Relaxed point defects in NdYZn2As2O2 (R3m)

Each is one defect in a periodic cell, named by the atoms that it adds and removes. Nearby atoms may have rearranged, and its site needn't be the most stable one. Unless it was free, the lattice is the bulk crystal's, which may come from another functional.

Y in place of one Zn atom (As14Nd7O14Y8Zn13, charge +1), loosely relaxed in r2SCAN:
56
Lattice="-10.004 -3.4655 0 -8.0032 6.931 0 -2.0008 -1.1552 -10.4319" pbc="T T T"
O -16.01 0.004 -9.556
O -12.001 -0.01 -9.556
O -8.011 0.002 -9.555
O -3.997 -0.02 -9.566
O -13.995 3.467 -9.565
O -10.008 3.488 -9.566
O -10.012 -3.463 -9.548
Nd -12.014 4.61 -8.993
Nd -12.006 -2.311 -8.941
Nd -8.004 -2.307 -8.926
Nd -14.001 1.141 -8.934
Nd -6.007 1.148 -8.935
Nd -17.992 1.154 -8.934
Nd -10.01 1.154 -8.927
As -14.012 -1.155 -6.833
As -6.004 -1.169 -6.84
As -10.008 -1.145 -6.831
As -15.987 2.311 -6.825
As -12.007 2.3 -6.838
As -7.986 2.295 -6.835
As -10.012 5.757 -6.815
Zn -9.939 -3.424 -6.02
Zn -12.012 0 -6.019
Zn -7.994 -0.007 -6.018
Zn -4.067 0.037 -6.017
Zn -9.993 3.374 -6.013
Zn -13.98 3.475 -6.018
Zn -6.006 3.475 -6.02
Zn -6.084 -1.195 -4.24
Zn -14.037 -1.08 -4.238
Zn -10.022 -1.072 -4.24
Zn -15.923 2.304 -4.237
Zn -12.037 2.262 -4.24
Zn -7.918 2.269 -4.241
Y -10.027 5.777 -4.092
As -9.826 -3.359 -3.352
As -12.033 -0.014 -3.39
As -8.021 -0.001 -3.386
As -4.204 0.114 -3.355
As -9.979 3.247 -3.357
As -13.959 3.47 -3.386
As -6.009 3.509 -3.383
Y -14.003 1.158 -1.352
Y -7.969 -2.303 -1.344
Y -10.013 1.119 -1.349
Y -6.038 1.183 -1.341
Y -2.012 1.225 -1.341
Y -12.062 4.584 -1.336
Y -7.946 4.597 -1.343
O -10.017 5.766 -0.966
O -10.014 -1.158 -0.842
O -5.999 -1.171 -0.831
O -15.993 2.299 -0.834
O -12.014 2.304 -0.835
O -7.999 2.325 -0.832
O -3.994 2.322 -0.836

Zn in place of one O atom (As14Nd7O13Y7Zn15, charge +2), loosely relaxed in r2SCAN:
56
Lattice="-10.004 -3.4655 0 -8.0032 6.931 0 -2.0008 -1.1552 -10.4319" pbc="T T T"
O -3.986 -0.001 -9.615
O -14.023 3.464 -9.601
O -10.014 3.469 -9.618
O -10.048 -3.475 -9.546
O -15.994 -0.008 -9.516
O -7.972 -0.032 -9.538
O -11.988 0.061 -9.539
Nd -12.019 4.612 -9.027
Nd -11.998 -2.275 -8.91
Nd -8.027 -2.318 -8.891
Nd -17.987 1.149 -8.911
Nd -14.001 1.146 -8.896
Nd -9.984 1.148 -8.894
Nd -6.005 1.145 -8.894
As -10.028 5.756 -6.929
As -13.987 -1.157 -6.791
As -10.002 -1.159 -6.787
As -5.988 -1.17 -6.811
As -16.029 2.299 -6.787
As -12.007 2.342 -6.821
As -8.01 2.301 -6.783
Zn -10.022 -3.457 -6.039
Zn -11.986 0.038 -6.035
Zn -7.986 -0.01 -5.984
Zn -4.005 0.001 -6.034
Zn -5.995 3.449 -6.03
Zn -14.027 3.463 -6.03
Zn -9.998 3.466 -6.024
Zn -10.005 5.77 -4.521
Zn -13.895 -1.158 -4.211
Zn -6.001 -1.152 -4.198
Zn -10.003 -1.15 -4.188
Zn -16.063 2.234 -4.204
Zn -7.997 2.304 -4.182
Zn -12.046 2.412 -4.225
As -10.052 -3.486 -3.354
As -7.999 0.003 -3.382
As -3.939 -0.027 -3.354
As -11.962 0.117 -3.42
As -5.929 3.386 -3.418
As -14.103 3.459 -3.422
As -10.005 3.538 -3.345
Zn -10.01 5.764 -2.029
Y -12.001 -1.918 -1.373
Y -12.352 4.422 -1.359
Y -7.658 4.432 -1.37
Y -8.071 -2.289 -1.334
Y -13.995 1.149 -1.331
Y -5.977 1.086 -1.329
Y -9.953 1.22 -1.33
O -6.109 -1.202 -0.819
O -9.987 -1.031 -0.83
O -7.903 2.247 -0.823
O -15.922 2.284 -0.829
O -12.05 2.257 -0.821
O -4.018 2.369 -0.822

Zn in place of one O atom (As14Nd7O13Y7Zn15, charge -2), relaxed in r2SCAN:
56
Lattice="-10.004 -3.4655 0 -8.0032 6.931 0 -2.0008 -1.1552 -10.4319" pbc="T T T"
O -10.049 -3.452 -9.576
O -15.989 -0.015 -9.574
O -11.987 -0.03 -9.57
O -7.99 -0.004 -9.59
O -4.002 0.16 -9.586
O -14.259 3.366 -9.562
O -9.738 3.378 -9.554
Nd -12.009 4.62 -9.075
Nd -13.97 1.148 -8.958
Nd -6.025 1.15 -8.964
Nd -10.033 1.159 -8.957
Nd -12.008 -2.307 -8.943
Nd -8.054 -2.284 -8.948
Nd -17.949 1.183 -8.93
As -5.991 -1.171 -6.923
As -14.005 -1.148 -6.866
As -10.002 -1.132 -6.87
As -11.994 2.349 -6.919
As -10.018 5.755 -6.874
As -16.008 2.313 -6.845
As -7.99 2.3 -6.837
Zn -12.004 0.05 -6.089
Zn -14.003 3.476 -6.091
Zn -10.009 -3.437 -6.025
Zn -7.971 -0.01 -6.042
Zn -4.021 0.007 -6.04
Zn -9.987 3.447 -5.99
Zn -5.992 3.47 -6.048
Zn -13.963 -1.195 -4.262
Zn -10.002 -1.175 -4.257
Zn -5.995 -1.139 -4.273
Zn -16.091 2.279 -4.251
Zn -12.007 2.393 -4.27
Zn -10.022 5.775 -4.307
Zn -8.041 2.315 -4.227
As -8.006 0.002 -3.452
As -11.986 0.074 -3.508
As -5.961 3.421 -3.469
As -14.087 3.463 -3.513
As -10.06 -3.469 -3.416
As -3.988 -0.02 -3.44
As -10.018 3.526 -3.376
Y -8.104 -2.313 -1.366
Y -11.991 -1.977 -1.359
Y -13.994 1.145 -1.382
Y -5.949 1.078 -1.375
Y -9.961 1.25 -1.361
Zn -9.989 5.684 -1.354
Y -12.372 4.414 -1.317
Y -7.616 4.42 -1.299
O -6.17 -1.161 -0.878
O -9.969 -1.025 -0.885
O -12.059 2.193 -0.884
O -7.911 2.182 -0.879
O -15.854 2.363 -0.872
O -4.035 2.388 -0.894

Zn in place of one O atom (As14Nd7O13Y7Zn15, charge -4), loosely relaxed in r2SCAN:
56
Lattice="-10.004 -3.4655 0 -8.0032 6.931 0 -2.0008 -1.1552 -10.4319" pbc="T T T"
Zn -13.883 3.726 -9.799
O -11.965 -0.032 -9.557
O -10.234 -3.584 -9.506
O -16.007 -0.096 -9.543
O -8.08 0.117 -9.497
O -4.004 0.232 -9.484
O -9.799 3.396 -9.475
Nd -8.276 -2.221 -9.022
Nd -14.005 1.079 -9.028
Nd -11.633 4.85 -8.958
Nd -12.04 -2.251 -8.907
Nd -17.892 1.139 -8.927
Nd -6.054 1.079 -8.908
Nd -10.071 1.203 -8.931
Zn -13.942 3.597 -7.314
As -15.961 2.325 -6.872
As -14.02 -1.163 -6.784
As -10.035 -1.107 -6.845
As -11.98 2.322 -6.782
As -7.987 2.346 -6.799
As -5.988 -1.068 -6.667
As -9.96 5.844 -6.68
Zn -9.907 -3.403 -6.018
Zn -12.043 0.006 -5.986
Zn -8.038 0.034 -5.988
Zn -9.991 3.5 -6.031
Zn -5.978 3.503 -6.023
Zn -3.985 0.028 -5.848
Zn -16.025 2.229 -4.37
Zn -12.131 2.278 -4.323
Zn -6.048 -1.28 -4.186
Zn -10.057 -1.187 -4.246
Zn -7.974 2.239 -4.239
Zn -4.026 2.184 -4.173
Zn -10.024 5.741 -4.093
As -9.985 -3.502 -3.494
As -12.044 -0.05 -3.429
As -8.055 -0.046 -3.449
As -14.155 3.355 -3.407
As -9.979 3.378 -3.426
As -6.009 3.407 -3.402
As -4.034 -0.1 -3.2
Y -12.115 4.156 -1.821
Y -8.232 -2.39 -1.292
Y -14.037 1.08 -1.337
Y -9.932 1.143 -1.347
Y -6.044 1.139 -1.296
Y -2.017 1.218 -1.297
Y -7.911 4.618 -1.287
O -12.002 1.963 -0.976
O -10.067 -1.075 -0.853
O -7.985 2.309 -0.859
O -6.825 -0.82 -0.789
O -15.961 2.199 -0.845
O -4.063 2.326 -0.835
O -8.898 6.426 -0.66

Zn in place of one O atom (As14Nd7O13Y7Zn15, charge +1, atomic moments summing to 0.6 μB), loosely relaxed in r2SCAN:
56
Lattice="-10.004 -3.4655 0 -8.0032 6.931 0 -2.0008 -1.1552 -10.4319" pbc="T T T"
O -3.984 0.011 -9.621
O -13.978 3.477 -9.58
O -10.009 3.472 -9.618
O -10.082 -3.447 -9.545
O -15.995 -0.057 -9.516
O -7.968 -0.018 -9.537
O -11.963 0.05 -9.537
Nd -11.997 4.622 -9.037
Nd -12.009 -2.269 -8.912
Nd -8.035 -2.349 -8.904
Nd -6.005 1.139 -8.909
Nd -17.954 1.168 -8.937
Nd -14.009 1.156 -8.907
Nd -9.975 1.159 -8.906
As -10.004 5.766 -6.912
As -13.986 -1.155 -6.789
As -9.99 -1.154 -6.802
As -5.975 -1.173 -6.818
As -16.026 2.299 -6.812
As -11.992 2.341 -6.825
As -8.003 2.308 -6.794
Zn -9.999 -3.444 -6.023
Zn -11.978 0.033 -6.034
Zn -7.972 -0.008 -5.994
Zn -3.99 -0.001 -6.028
Zn -14.018 3.461 -6.034
Zn -9.987 3.477 -6.012
Zn -5.994 3.453 -6.028
Zn -9.999 5.774 -4.475
Zn -13.906 -1.164 -4.198
Zn -9.995 -1.153 -4.19
Zn -5.995 -1.157 -4.195
Zn -16.085 2.243 -4.226
Zn -8.008 2.303 -4.187
Zn -12.04 2.415 -4.223
As -14.115 3.448 -3.451
As -10.058 -3.482 -3.362
As -7.993 0.005 -3.396
As -3.95 -0.025 -3.352
As -11.963 0.114 -3.427
As -5.941 3.399 -3.427
As -10.014 3.532 -3.339
Zn -10.134 5.724 -1.93
Y -11.982 -1.931 -1.385
Y -7.701 4.448 -1.383
Y -8.028 -2.311 -1.327
Y -5.965 1.116 -1.328
Y -14.006 1.187 -1.318
Y -9.935 1.209 -1.331
Y -12.46 4.346 -1.281
O -6.129 -1.115 -0.823
O -9.979 -1.04 -0.84
O -11.979 2.188 -0.82
O -15.972 2.265 -0.846
O -7.901 2.255 -0.83
O -4.008 2.376 -0.843

Zn in place of one O atom (As14Nd7O13Y7Zn15, charge -1, atomic moments summing to 0.6 μB), relaxed in r2SCAN:
56
Lattice="-10.004 -3.4655 0 -8.0032 6.931 0 -2.0008 -1.1552 -10.4319" pbc="T T T"
O -10.051 -3.467 -9.573
O -16.003 -0.025 -9.563
O -11.974 0.005 -9.567
O -7.981 -0.012 -9.579
O -3.986 0.129 -9.591
O -14.17 3.386 -9.566
O -9.89 3.439 -9.6
Nd -12.03 4.63 -9.118
Nd -10.01 1.17 -8.954
Nd -11.994 -2.293 -8.925
Nd -8.054 -2.308 -8.927
Nd -13.992 1.135 -8.932
Nd -17.986 1.161 -8.941
Nd -6.021 1.153 -8.949
As -5.97 -1.172 -6.888
As -9.992 -1.136 -6.867
As -16.009 2.296 -6.875
As -11.988 2.345 -6.91
As -7.984 2.295 -6.859
As -10.009 5.749 -6.878
As -13.992 -1.17 -6.825
Zn -11.995 0.047 -6.081
Zn -14.006 3.463 -6.095
Zn -9.993 -3.443 -6.035
Zn -7.963 -0.011 -6.043
Zn -3.989 -0.012 -6.006
Zn -9.977 3.436 -6.009
Zn -5.988 3.461 -6.049
Zn -9.993 -1.17 -4.253
Zn -16.085 2.277 -4.279
Zn -12.006 2.405 -4.269
Zn -9.99 5.761 -4.347
Zn -13.939 -1.208 -4.21
Zn -5.975 -1.146 -4.245
Zn -8.035 2.303 -4.245
As -11.973 0.092 -3.502
As -14.093 3.449 -3.51
As -5.962 3.416 -3.472
As -10.041 -3.47 -3.429
As -7.991 0.002 -3.449
As -3.943 -0.049 -3.352
As -10.003 3.515 -3.383
Zn -10.121 5.774 -1.519
Y -8.083 -2.317 -1.366
Y -11.962 -1.898 -1.353
Y -14.009 1.137 -1.375
Y -5.964 1.092 -1.36
Y -9.953 1.234 -1.361
Y -7.697 4.472 -1.371
Y -12.426 4.361 -1.311
O -6.166 -1.156 -0.856
O -9.943 -1.021 -0.865
O -12.041 2.196 -0.855
O -7.916 2.229 -0.872
O -15.906 2.321 -0.872
O -4.05 2.385 -0.88

Zn in place of one O atom (As14Nd7O13Y7Zn15, charge -3, atomic moments summing to 0.6 μB), loosely relaxed in r2SCAN:
56
Lattice="-10.004 -3.4655 0 -8.0032 6.931 0 -2.0008 -1.1552 -10.4319" pbc="T T T"
Zn -13.85 3.771 -9.803
O -11.981 -0.035 -9.555
O -10.207 -3.583 -9.504
O -16 -0.071 -9.55
O -8.084 0.11 -9.503
O -4.005 0.232 -9.486
O -9.8 3.396 -9.475
Nd -8.303 -2.192 -8.998
Nd -13.986 1.05 -8.999
Nd -12.039 -2.264 -8.907
Nd -17.906 1.127 -8.919
Nd -6.055 1.091 -8.922
Nd -10.074 1.201 -8.932
Nd -11.62 4.853 -8.942
Zn -13.978 3.565 -7.276
As -15.986 2.309 -6.858
As -14.027 -1.172 -6.783
As -10.051 -1.096 -6.831
As -11.988 2.329 -6.799
As -7.993 2.332 -6.801
As -5.989 -1.073 -6.728
As -9.947 5.84 -6.689
Zn -9.911 -3.391 -6.002
Zn -12.061 0.017 -5.981
Zn -8.036 0.023 -5.992
Zn -9.987 3.501 -6.034
Zn -5.986 3.487 -6.007
Zn -3.979 0.01 -5.867
Zn -16.031 2.226 -4.349
Zn -12.142 2.283 -4.335
Zn -6.048 -1.285 -4.224
Zn -10.057 -1.181 -4.227
Zn -7.963 2.222 -4.241
Zn -4.019 2.194 -4.165
Zn -10.022 5.737 -4.089
As -9.994 -3.499 -3.488
As -8.042 -0.059 -3.447
As -12.041 -0.035 -3.42
As -14.152 3.366 -3.413
As -9.975 3.37 -3.436
As -6.011 3.403 -3.396
As -4.043 -0.103 -3.232
Y -12.092 4.161 -1.839
Y -9.939 1.148 -1.35
Y -8.239 -2.384 -1.297
Y -14.037 1.075 -1.349
Y -6.051 1.128 -1.303
Y -2.01 1.214 -1.3
Y -7.899 4.625 -1.288
O -12.023 2.034 -0.954
O -10.061 -1.071 -0.853
O -7.997 2.3 -0.859
O -6.778 -0.86 -0.778
O -15.944 2.215 -0.841
O -4.064 2.32 -0.841
O -8.894 6.423 -0.647

Zn in place of one As atom (As13Nd7O14Y7Zn15, charge +1), loosely relaxed in r2SCAN:
56
Lattice="-10.004 -3.4655 0 -8.0032 6.931 0 -2.0008 -1.1552 -10.4319" pbc="T T T"
O -9.991 -3.474 -9.552
O -16.012 0.006 -9.553
O -11.982 -0.014 -9.579
O -8.006 0.022 -9.576
O -3.99 0.007 -9.587
O -14.012 3.45 -9.561
O -10.017 3.459 -9.578
Nd -11.995 -2.314 -8.951
Nd -9.989 1.148 -8.974
Nd -6.003 1.154 -8.959
Nd -12.014 4.614 -8.952
Nd -7.995 -2.297 -8.929
Nd -18.027 1.135 -8.934
Nd -13.993 1.137 -8.93
As -5.993 -1.176 -6.898
As -15.973 2.322 -6.855
As -12.017 2.312 -6.887
As -14.002 -1.169 -6.842
As -10 -1.139 -6.837
As -7.985 2.302 -6.826
As -9.993 5.763 -6.827
Zn -10.007 -3.44 -6.055
Zn -12.009 0.001 -6.051
Zn -5.983 3.467 -6.05
Zn -7.98 -0.003 -6.046
Zn -3.994 -0.003 -6.048
Zn -9.994 3.451 -6.05
Zn -13.975 3.483 -5.832
Zn -6.001 -1.19 -4.384
Zn -16.072 2.312 -4.39
Zn -12.014 2.308 -4.392
Zn -7.971 2.318 -4.25
Zn -10.019 -1.061 -4.241
Zn -4.022 2.271 -4.248
Zn -9.962 5.768 -4.219
As -9.949 -3.384 -3.432
As -4.037 -0.086 -3.437
As -7.931 -0.042 -3.426
As -12.085 0.062 -3.437
As -10.065 3.424 -3.439
As -5.958 3.54 -3.418
Zn -14.02 3.449 -3.306
Y -10.01 1.138 -1.362
Y -2.002 1.146 -1.361
Y -5.989 1.155 -1.357
Y -8.02 4.623 -1.359
Y -7.978 -2.323 -1.313
Y -14.01 1.188 -1.315
Y -12.037 4.6 -1.305
O -10.017 -1.158 -0.869
O -8.016 2.315 -0.892
O -3.99 2.275 -0.87
O -9.991 5.785 -0.869
O -5.987 -1.116 -0.833
O -16.056 2.288 -0.828
O -11.97 2.273 -0.834

Zn in place of one As atom (As13Nd7O14Y7Zn15, charge +3), loosely relaxed in r2SCAN:
56
Lattice="-10.004 -3.4655 0 -8.0032 6.931 0 -2.0008 -1.1552 -10.4319" pbc="T T T"
O -12.023 0.037 -9.579
O -8.002 -0.037 -9.585
O -4.006 -0.007 -9.553
O -9.969 3.474 -9.585
O -10.018 -3.455 -9.543
O -16.01 -0.022 -9.544
O -13.971 3.48 -9.513
Nd -8.018 -2.32 -8.96
Nd -14.014 1.136 -8.967
Nd -9.986 1.145 -8.977
Nd -18.003 1.154 -8.965
Nd -12.015 -2.295 -8.923
Nd -6.008 1.139 -8.938
Nd -11.953 4.637 -8.931
As -14.008 -1.173 -6.84
As -10.005 -1.13 -6.844
As -6.002 -1.14 -6.761
As -16.021 2.298 -6.772
As -11.976 2.288 -6.768
As -7.994 2.312 -6.823
As -9.979 5.773 -6.824
Zn -13.991 3.468 -6.378
Zn -10.034 -3.398 -6.04
Zn -12.023 -0.049 -6.03
Zn -8.034 0.028 -6.019
Zn -3.951 0.006 -6.023
Zn -5.979 3.42 -6.032
Zn -9.957 3.495 -6.022
Zn -10.016 -1.082 -4.256
Zn -6.012 -1.014 -4.261
Zn -16.259 2.204 -4.312
Zn -11.834 2.2 -4.286
Zn -4.01 2.276 -4.271
Zn -7.965 2.321 -4.248
Zn -9.978 5.769 -4.242
Zn -14.026 3.418 -3.775
As -10.002 -3.375 -3.393
As -4.002 -0.054 -3.389
As -12.067 -0.002 -3.39
As -7.992 -0.008 -3.383
As -10.006 3.458 -3.388
As -5.95 3.484 -3.39
Y -6.001 1.132 -1.366
Y -10.014 1.169 -1.352
Y -7.989 4.614 -1.362
Y -8.068 -2.264 -1.311
Y -14.015 1.081 -1.314
Y -2.008 1.148 -1.325
Y -11.937 4.649 -1.283
O -5.995 -1.253 -0.886
O -7.994 2.308 -0.87
O -15.932 2.362 -0.897
O -12.093 2.355 -0.892
O -10.018 -1.138 -0.838
O -4.005 2.29 -0.847
O -9.974 5.772 -0.842

Zn in place of one As atom (As13Nd7O14Y7Zn15, charge -1), loosely relaxed in r2SCAN:
56
Lattice="-10.004 -3.4655 0 -8.0032 6.931 0 -2.0008 -1.1552 -10.4319" pbc="T T T"
O -10.016 -3.482 -9.594
O -16.019 0 -9.593
O -11.978 -0.036 -9.571
O -8.009 0.009 -9.58
O -3.992 -0.001 -9.595
O -14.022 3.432 -9.602
O -10.027 3.434 -9.582
Nd -12.004 -2.334 -8.96
Nd -7.996 -2.337 -8.958
Nd -5.999 1.143 -8.986
Nd -12.027 4.589 -8.972
Nd -18.021 1.139 -8.921
Nd -14.006 1.143 -8.931
Nd -10.005 1.136 -8.946
As -6.005 -1.192 -6.921
As -16.017 2.316 -6.911
As -12.03 2.331 -6.869
As -14.015 -1.163 -6.844
As -10.019 -1.176 -6.826
As -7.978 2.289 -6.842
As -10.017 5.747 -6.837
Zn -7.987 -0.026 -6.063
Zn -4.011 -0.002 -6.061
Zn -9.996 -3.495 -6.027
Zn -12.01 0.046 -6.041
Zn -16 0.061 -6.025
Zn -9.993 3.427 -6.033
Zn -14.05 3.45 -5.818
Zn -5.905 -1.275 -4.388
Zn -13.989 -1.123 -4.223
Zn -10.033 -1.072 -4.191
Zn -7.885 2.256 -4.23
Zn -15.972 2.511 -4.159
Zn -12.019 2.588 -4.211
Zn -10.016 5.753 -4.203
As -7.888 -0.116 -3.461
As -4.03 -0.01 -3.454
As -12.059 0.168 -3.465
As -10.086 -3.41 -3.428
As -9.883 3.428 -3.425
As -5.967 3.545 -3.435
Zn -14.019 3.462 -3.268
Y -8.003 -2.389 -1.38
Y -10.005 1.137 -1.363
Y -5.993 1.143 -1.373
Y -2.013 1.147 -1.385
Y -14.015 1.226 -1.372
Y -12.029 4.576 -1.388
Y -8.017 4.609 -1.378
O -10.035 -1.155 -0.882
O -5.995 -1.128 -0.858
O -8.001 2.275 -0.875
O -4.001 2.266 -0.888
O -9.989 5.781 -0.879
O -16.089 2.259 -0.814
O -11.928 2.251 -0.823

Zn in place of one As atom (As13Nd7O14Y7Zn15, charge -3), loosely relaxed in r2SCAN:
56
Lattice="-10.004 -3.4655 0 -8.0032 6.931 0 -2.0008 -1.1552 -10.4319" pbc="T T T"
O -9.949 -3.423 -9.619
O -15.98 0.003 -9.562
O -7.99 -0.004 -9.583
O -4.073 0.046 -9.628
O -12.005 0.053 -9.582
O -9.994 3.39 -9.638
O -14.033 3.453 -9.582
Nd -7.986 -2.316 -8.952
Nd -10.003 1.133 -8.954
Nd -12.012 -2.386 -8.887
Nd -18.073 1.192 -8.879
Nd -14.005 1.159 -8.914
Nd -6.012 1.177 -8.944
Nd -11.919 4.657 -8.864
Zn -10.001 5.772 -7.018
As -14.052 -1.153 -6.813
As -9.993 -1.156 -6.823
As -6.01 -1.169 -6.819
As -11.981 2.246 -6.808
As -7.98 2.284 -6.815
As -15.982 2.352 -6.814
Zn -9.987 3.605 -6.175
Zn -10.133 -3.54 -6.13
Zn -3.871 -0.068 -6.15
Zn -12.023 -0.052 -6.033
Zn -7.993 -0.009 -6.032
Zn -13.951 3.454 -6.034
Zn -6.015 3.517 -6.032
Zn -10.007 5.787 -4.537
Zn -10.003 -1.206 -4.223
Zn -5.959 -1.12 -4.223
Zn -11.952 2.314 -4.216
Zn -8.062 2.344 -4.219
Zn -4.03 2.264 -4.212
Zn -16.035 2.367 -4.223
As -12.011 -0.003 -3.408
As -8.006 0.013 -3.421
As -13.985 3.48 -3.408
As -6.012 3.493 -3.416
As -10.023 -3.467 -3.345
As -3.977 -0.002 -3.343
As -10.013 3.514 -3.349
Y -8.012 -2.303 -1.381
Y -2 1.146 -1.385
Y -10.01 1.162 -1.364
Y -5.989 1.154 -1.391
Y -11.969 4.646 -1.361
Y -8.023 4.638 -1.397
Y -14.018 1.182 -1.345
O -5.984 -1.136 -0.873
O -7.984 2.247 -0.874
O -12.021 2.293 -0.852
O -4.046 2.361 -0.868
O -10.002 -1.157 -0.846
O -15.991 2.321 -0.844
O -9.979 5.784 -0.822

Zn in place of one As atom (As13Nd7O14Y7Zn15, charge +2, atomic moments summing to 0.5 μB), loosely relaxed in r2SCAN:
56
Lattice="-10.004 -3.4655 0 -8.0032 6.931 0 -2.0008 -1.1552 -10.4319" pbc="T T T"
O -12.005 0.008 -9.589
O -7.999 -0.013 -9.591
O -3.997 0.004 -9.575
O -9.986 3.466 -9.585
O -10.001 -3.47 -9.543
O -16.011 0.002 -9.542
O -13.992 3.468 -9.542
Nd -8 -2.317 -8.95
Nd -13.998 1.147 -8.956
Nd -9.988 1.149 -8.975
Nd -6 1.156 -8.951
Nd -11.984 4.622 -8.952
Nd -12.003 -2.309 -8.936
Nd -18.012 1.146 -8.935
As -5.993 -1.156 -6.852
As -11.971 2.302 -6.864
As -13.998 -1.165 -6.839
As -10 -1.134 -6.839
As -15.968 2.329 -6.781
As -7.981 2.305 -6.824
As -9.98 5.772 -6.823
Zn -10.013 -3.418 -6.046
Zn -12.009 -0.005 -6.037
Zn -7.999 0.005 -6.035
Zn -3.97 0.004 -6.04
Zn -13.926 3.492 -6.019
Zn -9.961 3.477 -6.036
Zn -5.979 3.452 -6.042
Zn -11.953 2.288 -4.364
Zn -5.989 -1.117 -4.343
Zn -16.237 2.219 -4.325
Zn -4.007 2.275 -4.261
Zn -10.027 -1.063 -4.248
Zn -7.978 2.302 -4.245
Zn -9.972 5.767 -4.228
Zn -14.071 3.419 -3.51
As -9.998 -3.369 -3.401
As -4.02 -0.067 -3.417
As -7.954 -0.045 -3.413
As -12.082 0.053 -3.417
As -10.036 3.439 -3.417
As -5.961 3.487 -3.394
Y -5.996 1.133 -1.375
Y -10.015 1.157 -1.368
Y -8.008 4.617 -1.362
Y -8.027 -2.304 -1.31
Y -14.02 1.132 -1.31
Y -2.007 1.15 -1.346
Y -11.98 4.63 -1.296
O -5.994 -1.194 -0.868
O -10.01 -1.145 -0.856
O -12.04 2.327 -0.874
O -8.004 2.301 -0.881
O -3.998 2.294 -0.863
O -9.992 5.773 -0.864
O -16.013 2.308 -0.848

Zn in place of one As atom (As13Nd7O14Y7Zn15, charge -2, atomic moments summing to 0.6 μB), loosely relaxed in r2SCAN:
56
Lattice="-10.004 -3.4655 0 -8.0032 6.931 0 -2.0008 -1.1552 -10.4319" pbc="T T T"
O -10.006 -3.479 -9.617
O -16.01 0.01 -9.621
O -11.971 -0.039 -9.582
O -8.008 0.033 -9.582
O -3.994 0.007 -9.602
O -10.03 3.441 -9.583
O -14.026 3.451 -9.629
Nd -11.996 -2.334 -8.978
Nd -7.996 -2.32 -8.955
Nd -13.996 1.155 -8.951
Nd -5.998 1.156 -8.981
Nd -12.029 4.598 -8.973
Nd -18.015 1.141 -8.948
Nd -10.01 1.147 -8.945
As -6.005 -1.186 -6.893
As -16 2.318 -6.911
As -12.031 2.314 -6.89
As -14.007 -1.161 -6.848
As -10.003 -1.177 -6.832
As -7.984 2.302 -6.846
As -10.019 5.753 -6.845
Zn -9.985 -3.503 -6.027
Zn -11.993 0.038 -6.034
Zn -7.975 -0.014 -6.041
Zn -4.029 -0.007 -6.036
Zn -10.018 3.426 -6.034
Zn -5.996 3.523 -6.025
Zn -14.023 3.448 -5.765
Zn -5.973 -1.279 -4.241
Zn -10.008 -1.152 -4.194
Zn -13.986 -1.125 -4.209
Zn -7.947 2.292 -4.222
Zn -12.072 2.465 -4.163
Zn -10.037 5.763 -4.205
Zn -15.916 2.447 -4.127
As -10.053 -3.465 -3.432
As -7.963 -0.03 -3.442
As -4.028 0.015 -3.442
As -12.002 0.066 -3.446
As -9.941 3.454 -3.434
As -5.985 3.5 -3.432
Zn -14.001 3.473 -3.256
Y -7.953 -2.364 -1.426
Y -9.996 1.136 -1.382
Y -14.004 1.245 -1.426
Y -5.998 1.165 -1.383
Y -2.002 1.153 -1.408
Y -12.062 4.58 -1.435
Y -8.021 4.622 -1.384
O -10.03 -1.154 -0.887
O -8.008 2.298 -0.872
O -3.998 2.251 -0.883
O -9.983 5.791 -0.88
O -5.993 -1.079 -0.846
O -16.088 2.258 -0.833
O -11.914 2.25 -0.835

Zn in place of one Nd atom (As14Nd6O14Y7Zn15, charge -1), loosely relaxed in r2SCAN:
56
Lattice="-10.004 -3.4655 0 -8.0032 6.931 0 -2.0008 -1.1552 -10.4319" pbc="T T T"
O -9.983 -3.46 -9.572
O -16.034 0.01 -9.572
O -11.998 -0.007 -9.575
O -8.007 0.006 -9.579
O -3.997 0.277 -9.604
O -14.159 3.345 -9.596
O -9.924 3.405 -9.582
Zn -11.852 4.091 -9.116
Nd -14.023 1.135 -8.952
Nd -9.995 1.134 -8.951
Nd -12.012 -2.323 -8.937
Nd -7.964 -2.309 -8.934
Nd -18.034 1.166 -8.932
Nd -5.986 1.152 -8.944
As -12.017 2.488 -6.987
As -5.967 -1.15 -6.863
As -10.054 5.749 -6.878
As -13.998 -1.122 -6.787
As -10.009 -1.134 -6.803
As -16.04 2.332 -6.79
As -8.019 2.316 -6.806
Zn -11.995 0.118 -6.096
Zn -10.087 -3.462 -6.034
Zn -7.954 -0.005 -6.034
Zn -3.99 0.005 -6.039
Zn -14.025 3.507 -6.029
Zn -10.002 3.489 -5.99
Zn -6.018 3.486 -6.006
Zn -5.991 -1.132 -4.252
Zn -10.008 5.798 -4.251
Zn -14.002 -1.162 -4.19
Zn -10.002 -1.158 -4.211
Zn -16.04 2.318 -4.193
Zn -8.019 2.307 -4.201
Zn -12.009 2.365 -4.186
As -12.001 0.044 -3.466
As -10.03 -3.453 -3.359
As -7.998 0.006 -3.398
As -3.988 0 -3.372
As -14.018 3.487 -3.411
As -10.005 3.505 -3.386
As -6.011 3.472 -3.388
Y -7.995 -2.286 -1.363
Y -9.996 1.141 -1.373
Y -14.011 1.15 -1.37
Y -6.007 1.155 -1.373
Y -2.001 1.137 -1.275
Y -12.018 4.618 -1.319
Y -7.984 4.626 -1.346
O -9.956 -1.145 -0.875
O -6.006 -1.134 -0.862
O -16.002 2.319 -0.858
O -11.994 2.251 -0.873
O -8.012 2.297 -0.866
O -4.04 2.325 -0.88
O -10.012 5.733 -0.652
